Relaxed structures: P4/mmm MnGa(001) on Pbam Bi2Al4O9(100)

6 cells of MnGa(001) on 1 of Bi2Al4O9(100), with [100] along [001]; the film is strained by +2.6% and −2.4% in the plane and −0.1% along its normal. The learned potential PET-MAD placed the film on the substrate, for up to three pairs of terminations. DFT then relaxed up to 6 Å on each side of the interface, with the rest of the substrate held and the rest of the film rigid, and the same atoms of each slab alone.

The slab of Pbam Bi2Al4O9(100) alone (20 Al, 10 Bi and 45 O atoms), relaxed in r2SCAN+rVV10:
75
Lattice="5.6766 0 0 0 8.1016 0 0 0 33.6" pbc="T T F"
Bi 0.001 1.064 6.62
O 0.001 7.503 7.832
O 1.371 1.789 7.943
O 4.304 1.779 7.948
O 2.837 7.452 8.034
Al 2.838 2.262 8.716
Al 1.436 7.83 8.998
Al 4.241 7.832 8.994
O 2.837 3.84 9.338
O 2.834 0.953 10.037
O 5.676 0.478 10.07
O 1.448 6.399 10.139
O 4.227 6.402 10.14
Al 2.839 5.299 10.263
Bi 0 2.693 10.389
Bi 5.676 6.749 11.664
Al 2.837 1.318 11.808
O 0 4.592 11.851
O 2.838 4.758 11.931
O 1.407 2.356 11.987
O 4.268 2.356 11.984
O 2.838 0 12.952
Al 1.477 4.051 12.952
Al 4.199 4.051 12.952
O 1.421 5.721 13.926
O 4.256 5.721 13.926
O 2.838 3.345 14.01
O 0 3.496 14.054
Al 2.838 6.788 14.097
Bi 0 1.337 14.237
Bi 0 5.388 15.515
Al 2.838 2.737 15.655
O 2.838 7.396 15.742
O 0 7.547 15.698
O 1.421 1.67 15.826
O 4.256 1.67 15.826
Al 1.477 0 16.8
Al 4.199 0 16.8
O 2.838 4.051 16.8
O 1.421 6.432 17.773
O 4.256 6.432 17.773
O 0 0.554 17.901
O 2.838 0.706 17.857
Al 2.838 5.364 17.945
Bi 0 2.713 18.084
Bi 0 6.764 19.363
Al 2.838 1.313 19.503
O 0 4.605 19.546
O 2.838 4.757 19.59
O 1.421 2.381 19.674
O 4.256 2.381 19.674
O 2.838 0 20.648
Al 1.477 4.051 20.648
Al 4.199 4.051 20.648
O 1.4 5.737 21.596
O 4.269 5.756 21.625
O 2.844 3.343 21.663
O 5.667 3.511 21.759
Al 2.823 6.777 21.794
Bi 0.009 1.354 21.944
Bi 5.674 5.406 23.212
Al 2.902 2.811 23.329
O 4.238 1.648 23.476
O 1.465 1.769 23.466
O 0.046 7.629 23.53
O 2.773 7.132 23.578
O 3.054 4.274 24.233
Al 1.482 0.343 24.562
Al 4.289 0.213 24.659
Al 2.862 5.827 24.904
O 2.858 0.62 25.58
O 4.349 6.442 25.571
O 0.091 0.565 25.785
O 1.417 6.029 25.816
Bi 0.076 6.986 26.978

The strained slab of P4/mmm MnGa(001) alone (24 Ga and 24 Mn atoms), relaxed in r2SCAN+rVV10:
48
Lattice="5.6766 0 0 0 8.1016 0 0 0 25.92" pbc="T T F"
Mn 2.745 1.269 6.596
Mn 5.583 1.269 6.596
Mn 2.745 3.969 6.596
Mn 5.583 3.969 6.596
Mn 2.745 6.67 6.596
Mn 5.583 6.67 6.596
Ga 1.326 2.619 8.414
Ga 4.164 2.619 8.414
Ga 1.326 5.319 8.414
Ga 4.164 5.319 8.414
Ga 1.326 8.02 8.414
Ga 4.164 8.02 8.414
Mn 2.745 1.269 10.233
Mn 5.583 1.269 10.233
Mn 2.745 3.969 10.233
Mn 5.583 3.969 10.233
Mn 2.745 6.67 10.233
Mn 5.583 6.67 10.233
Ga 1.326 2.619 12.051
Ga 4.164 2.619 12.051
Ga 1.326 5.319 12.051
Ga 4.164 5.319 12.051
Ga 1.326 8.02 12.051
Ga 4.164 8.02 12.051
Mn 2.745 1.269 13.869
Mn 5.583 1.269 13.869
Mn 2.745 3.969 13.869
Mn 5.583 3.969 13.869
Mn 2.745 6.67 13.869
Mn 5.583 6.67 13.869
Ga 1.326 2.619 15.687
Ga 4.164 2.619 15.687
Ga 1.326 5.319 15.687
Ga 4.164 5.319 15.687
Ga 1.326 8.02 15.687
Ga 4.164 8.02 15.687
Mn 2.745 1.269 17.506
Mn 5.583 1.269 17.506
Mn 2.745 3.969 17.506
Mn 5.583 3.969 17.506
Mn 2.745 6.67 17.506
Mn 5.583 6.67 17.506
Ga 1.326 2.619 19.324
Ga 4.164 2.619 19.324
Ga 1.326 5.319 19.324
Ga 4.164 5.319 19.324
Ga 1.326 8.02 19.324
Ga 4.164 8.02 19.324

The interface (20 Al, 10 Bi, 24 Ga, 24 Mn and 45 O atoms), relaxed in r2SCAN+rVV10:
123
Lattice="5.6766 0 0 0 8.1016 0 0 0 50.4" pbc="T T F"
Bi 0.001 1.064 7.388
O 0.001 7.503 8.601
O 1.371 1.789 8.712
O 4.304 1.779 8.717
O 2.837 7.452 8.803
Al 2.838 2.262 9.485
Al 1.436 7.83 9.766
Al 4.241 7.832 9.763
O 2.837 3.84 10.106
O 5.676 0.478 10.839
O 2.834 0.953 10.806
O 1.448 6.399 10.908
O 4.227 6.402 10.909
Al 2.839 5.299 11.031
Bi 0 2.693 11.158
Bi 5.676 6.749 12.433
Al 2.837 1.318 12.577
O 0 4.592 12.62
O 2.838 4.758 12.7
O 1.407 2.356 12.756
O 4.268 2.356 12.753
O 2.838 0 13.721
Al 1.477 4.051 13.721
Al 4.199 4.051 13.721
O 1.421 5.721 14.695
O 4.256 5.721 14.695
O 2.838 3.345 14.779
O 0 3.496 14.823
Al 2.838 6.788 14.866
Bi 0 1.337 15.006
Bi 0 5.388 16.284
Al 2.838 2.737 16.424
O 2.838 7.396 16.511
O 0 7.547 16.467
O 1.421 1.67 16.595
O 4.256 1.67 16.595
Al 1.477 0 17.569
Al 4.199 0 17.569
O 2.838 4.051 17.569
O 1.421 6.432 18.542
O 4.256 6.432 18.542
O 2.838 0.706 18.626
O 0 0.554 18.67
Al 2.838 5.364 18.713
Bi 0 2.713 18.853
Bi 0 6.764 20.132
Al 2.838 1.313 20.272
O 0 4.605 20.315
O 1.421 2.381 20.443
O 4.256 2.381 20.443
O 2.838 4.757 20.359
O 2.838 0 21.416
Al 1.477 4.051 21.416
Al 4.199 4.051 21.416
O 2.838 3.348 22.443
O 1.407 5.746 22.378
O 4.271 5.746 22.378
O 0 3.514 22.529
Al 2.839 6.781 22.549
Bi 0.002 1.349 22.723
Bi 0 5.413 23.973
Al 2.841 2.788 24.108
O 1.452 1.69 24.243
O 4.227 1.688 24.243
O 2.84 7.16 24.316
O 0.003 7.627 24.279
O 2.847 4.248 25.04
Al 1.438 0.242 25.382
Al 4.243 0.24 25.384
Al 2.841 5.837 25.621
O 2.84 0.676 26.343
O 1.374 6.402 26.337
O 4.306 6.409 26.338
O 0.003 0.62 26.547
Bi 0.004 7.034 27.744
Ga 1.459 0.367 30.315
Ga 4.249 0.369 30.318
Ga 1.432 3.04 30.28
Ga 4.277 3.04 30.281
Ga 1.471 5.692 30.341
Ga 4.238 5.692 30.343
Mn 0.017 1.696 32.101
Mn 2.853 1.698 32.105
Mn 0.017 4.377 32.113
Mn 2.854 4.365 32.143
Mn 0.017 7.086 32.09
Mn 2.854 7.087 32.101
Ga 1.43 0.331 33.899
Ga 4.279 0.331 33.898
Ga 1.429 3.029 33.919
Ga 4.28 3.029 33.918
Ga 1.43 5.74 33.906
Ga 4.279 5.74 33.906
Mn 0.016 1.683 35.718
Mn 2.854 1.683 35.718
Mn 0.016 4.384 35.718
Mn 2.854 4.384 35.718
Mn 0.016 7.084 35.718
Mn 2.854 7.084 35.718
Ga 1.435 0.333 37.536
Ga 4.274 0.333 37.536
Ga 1.435 3.033 37.536
Ga 4.274 3.033 37.536
Ga 1.435 5.734 37.536
Ga 4.274 5.734 37.536
Mn 0.016 1.683 39.354
Mn 2.854 1.683 39.354
Mn 0.016 4.384 39.354
Mn 2.854 4.384 39.354
Mn 0.016 7.084 39.354
Mn 2.854 7.084 39.354
Ga 1.435 0.333 41.172
Ga 4.274 0.333 41.172
Ga 1.435 3.033 41.172
Ga 4.274 3.033 41.172
Ga 1.435 5.734 41.172
Ga 4.274 5.734 41.172
Mn 0.016 1.683 42.99
Mn 2.854 1.683 42.99
Mn 0.016 4.384 42.99
Mn 2.854 4.384 42.99
Mn 0.016 7.084 42.99
Mn 2.854 7.084 42.99

The strained slab of P4/mmm MnGa(001) alone (24 Ga and 24 Mn atoms), relaxed in r2SCAN+rVV10:
48
Lattice="5.6766 0 0 0 8.1016 0 0 0 25.92" pbc="T T F"
Ga 1.435 0.331 6.596
Ga 4.274 0.331 6.596
Ga 1.435 3.032 6.596
Ga 4.274 3.032 6.596
Ga 1.435 5.733 6.596
Ga 4.274 5.733 6.596
Mn 0.016 1.682 8.414
Mn 2.854 1.682 8.414
Mn 0.016 4.382 8.414
Mn 2.854 4.382 8.414
Mn 0.016 7.083 8.414
Mn 2.854 7.083 8.414
Ga 1.435 0.331 10.233
Ga 4.274 0.331 10.233
Ga 1.435 3.032 10.233
Ga 4.274 3.032 10.233
Ga 1.435 5.733 10.233
Ga 4.274 5.733 10.233
Mn 0.016 1.682 12.051
Mn 2.854 1.682 12.051
Mn 0.016 4.382 12.051
Mn 2.854 4.382 12.051
Mn 0.016 7.083 12.051
Mn 2.854 7.083 12.051
Ga 1.435 0.331 13.869
Ga 4.274 0.331 13.869
Ga 1.435 3.032 13.869
Ga 4.274 3.032 13.869
Ga 1.435 5.733 13.869
Ga 4.274 5.733 13.869
Mn 0.016 1.682 15.687
Mn 2.854 1.682 15.687
Mn 0.016 4.382 15.687
Mn 2.854 4.382 15.687
Mn 0.016 7.083 15.687
Mn 2.854 7.083 15.687
Ga 1.435 0.331 17.506
Ga 4.274 0.331 17.506
Ga 1.435 3.032 17.506
Ga 4.274 3.032 17.506
Ga 1.435 5.733 17.506
Ga 4.274 5.733 17.506
Mn 0.016 1.682 19.324
Mn 2.854 1.682 19.324
Mn 0.016 4.382 19.324
Mn 2.854 4.382 19.324
Mn 0.016 7.083 19.324
Mn 2.854 7.083 19.324
